Relaxed structures: R-3m PdCoO2(01-12) on Fm-3m Cu(110)

3 cells of PdCoO2(01-12) on 6 of Cu(110), with [01-1-1] along [1-1-1]; the film is strained by +3.5% and +0.8% in the plane and −1.6% along its normal. The learned potential PET-MAD placed the film on the substrate, for up to three pairs of terminations. DFT then relaxed up to 6 Å on each side of the interface, with the rest of the substrate held and the rest of the film rigid, and the same atoms of each slab alone.

The interface (15 Co, 60 Cu, 30 O and 15 Pd atoms), relaxed in r2SCAN+rVV10:
120
Lattice="5.0479 3.5694 0 -5.0479 7.1388 0 0 0 36" pbc="T T F"
Cu -1.258 1.783 6.533
Cu 1.266 1.783 6.533
Cu -3.782 5.352 6.533
Cu -1.258 5.352 6.533
Cu 1.266 5.352 6.533
Cu -1.258 8.921 6.533
Cu -2.52 3.568 7.668
Cu 0.004 3.568 7.668
Cu 2.528 3.568 7.668
Cu -5.044 7.137 7.668
Cu -2.52 7.137 7.668
Cu 0.004 7.137 7.668
Cu -1.257 1.785 8.966
Cu 1.267 1.785 8.966
Cu -3.781 5.354 8.966
Cu -1.257 5.354 8.966
Cu 1.267 5.354 8.966
Cu -1.257 8.924 8.966
Cu 0.001 0 10.201
Cu -2.523 3.569 10.201
Cu 0.001 3.569 10.201
Cu 2.525 3.569 10.201
Cu -2.523 7.139 10.201
Cu 0.001 7.139 10.201
Cu -1.262 1.785 11.439
Cu 1.262 1.785 11.439
Cu -3.786 5.354 11.439
Cu -1.262 5.354 11.439
Cu 1.262 5.354 11.439
Cu -1.262 8.924 11.439
Cu -0.002 0.009 12.687
Cu -0.006 3.572 12.706
Cu 2.517 3.577 12.712
Cu -2.526 7.147 12.69
Cu -0.006 7.127 12.701
Cu 2.516 7.132 12.696
Cu 1.254 1.801 13.941
Cu -1.276 5.351 13.938
Cu 3.771 5.358 13.942
Cu -1.271 8.931 13.936
Cu 1.254 8.926 13.901
Cu 1.247 5.343 13.975
Cu -0.02 3.568 15.234
Cu 2.498 3.581 15.249
Cu 5.009 3.591 15.157
Cu -2.537 7.146 15.182
Cu 2.518 7.116 15.188
Cu 0.005 7.151 15.194
Cu 1.233 8.954 16.349
Cu 1.245 1.782 16.435
Cu -1.216 5.403 16.426
Cu 3.724 5.323 16.515
Cu -1.305 8.921 16.456
Cu 1.251 5.351 16.598
Cu -2.589 3.737 17.567
Cu -2.496 7.101 17.649
Cu -0.002 10.632 17.569
Cu -0.061 3.517 17.669
Cu -0.028 7.253 17.696
Cu 2.525 3.475 17.813
O -2.335 4.783 19.245
O -3.983 7.222 19.234
O -0.602 2.515 19.337
Pd -0.735 5.932 19.747
Co 0.974 8.933 19.735
Co 4.361 4.231 19.776
Co 2.689 6.569 19.832
Pd -2.398 8.414 19.799
Pd 0.994 3.593 19.939
O 2.605 4.736 20.301
O 0.876 7.082 20.259
O -0.779 9.516 20.26
O -0.304 0.903 21.633
O -2.007 3.282 21.649
O -3.684 5.649 21.574
Pd 1.283 2.012 22.139
Pd -0.424 4.415 22.134
Co 2.97 5.001 22.118
Pd -2.094 6.775 22.081
Co 1.264 7.378 22.094
Co -0.399 9.761 22.09
O 2.88 3.15 22.595
O 1.183 5.533 22.596
O -0.502 7.911 22.583
O 3.341 5.27 23.94
O 1.656 7.652 23.922
O -0.021 10.027 23.923
Pd -0.115 2.824 24.416
Co 3.251 3.423 24.414
Pd -1.797 5.204 24.416
Co 1.569 5.802 24.414
Pd -3.48 7.583 24.416
Co -0.114 8.182 24.414
O 1.483 3.955 24.904
O -0.2 6.335 24.904
O -1.882 8.715 24.904
O 3.63 3.69 26.238
O 1.947 6.07 26.238
O 0.265 8.449 26.238
Pd 0.177 1.248 26.701
Pd -1.506 3.628 26.701
Co 1.861 4.225 26.737
Pd -3.189 6.008 26.701
Co 0.178 6.604 26.737
Co -1.505 8.984 26.737
O 1.773 2.378 27.197
O 0.091 4.757 27.197
O -1.592 7.137 27.197
O 2.208 4.471 28.602
O 0.526 6.851 28.602
O -1.157 9.23 28.602
Pd -1.196 2.066 28.959
Co 2.049 2.575 28.997
Pd -2.879 4.445 28.959
Co 0.366 4.954 28.997
Pd -4.561 6.825 28.959
Co -1.316 7.334 28.997
O 0.354 3.16 29.489
O -1.329 5.54 29.489
O -3.012 7.919 29.489

The strained slab of R-3m PdCoO2(01-12) alone (15 Co, 30 O and 15 Pd atoms), relaxed in r2SCAN+rVV10:
60
Lattice="5.0479 3.5694 0 -5.0479 7.1388 0 0 0 24" pbc="T T F"
O -0.605 2.5 6.919
O -2.288 4.88 6.919
O -3.971 7.259 6.919
Pd 0.946 3.597 7.448
Co 4.426 4.273 7.416
Pd -0.737 5.977 7.448
Co 2.743 6.653 7.416
Pd -2.42 8.356 7.448
Co 1.061 9.033 7.416
O 2.587 4.758 7.83
O 0.904 7.137 7.83
O -0.778 9.517 7.83
O -0.34 0.903 9.217
O -2.022 3.283 9.217
O -3.705 5.662 9.217
Pd 1.25 2.027 9.71
Pd -0.433 4.406 9.71
Co 2.932 5.002 9.676
Pd -2.115 6.786 9.71
Co 1.25 7.381 9.676
Co -0.433 9.761 9.676
O 2.842 3.153 10.173
O 1.16 5.533 10.173
O -0.523 7.912 10.173
O 3.31 5.268 11.511
O 1.628 7.648 11.511
O -0.055 10.027 11.511
Pd -0.144 2.823 12.001
Co 3.222 3.422 11.998
Pd -1.827 5.203 12.001
Co 1.539 5.801 11.998
Pd -3.509 7.582 12.001
Co -0.143 8.181 11.998
O 1.454 3.954 12.489
O -0.229 6.334 12.489
O -1.912 8.714 12.489
O 3.601 3.689 13.823
O 1.918 6.069 13.823
O 0.235 8.448 13.823
Pd 0.147 1.247 14.286
Pd -1.535 3.627 14.286
Co 1.831 4.224 14.321
Pd -3.218 6.007 14.286
Co 0.149 6.603 14.321
Co -1.534 8.983 14.321
O 1.744 2.377 14.782
O 0.061 4.756 14.782
O -1.621 7.136 14.782
O 2.179 4.47 16.187
O 0.496 6.85 16.187
O -1.186 9.229 16.187
Pd -1.226 2.065 16.543
Pd -2.908 4.444 16.543
Pd -4.591 6.824 16.543
Co 2.02 2.574 16.581
Co 0.337 4.954 16.581
Co -1.346 7.333 16.581
O 0.324 3.159 17.074
O -1.358 5.539 17.074
O -3.041 7.918 17.074
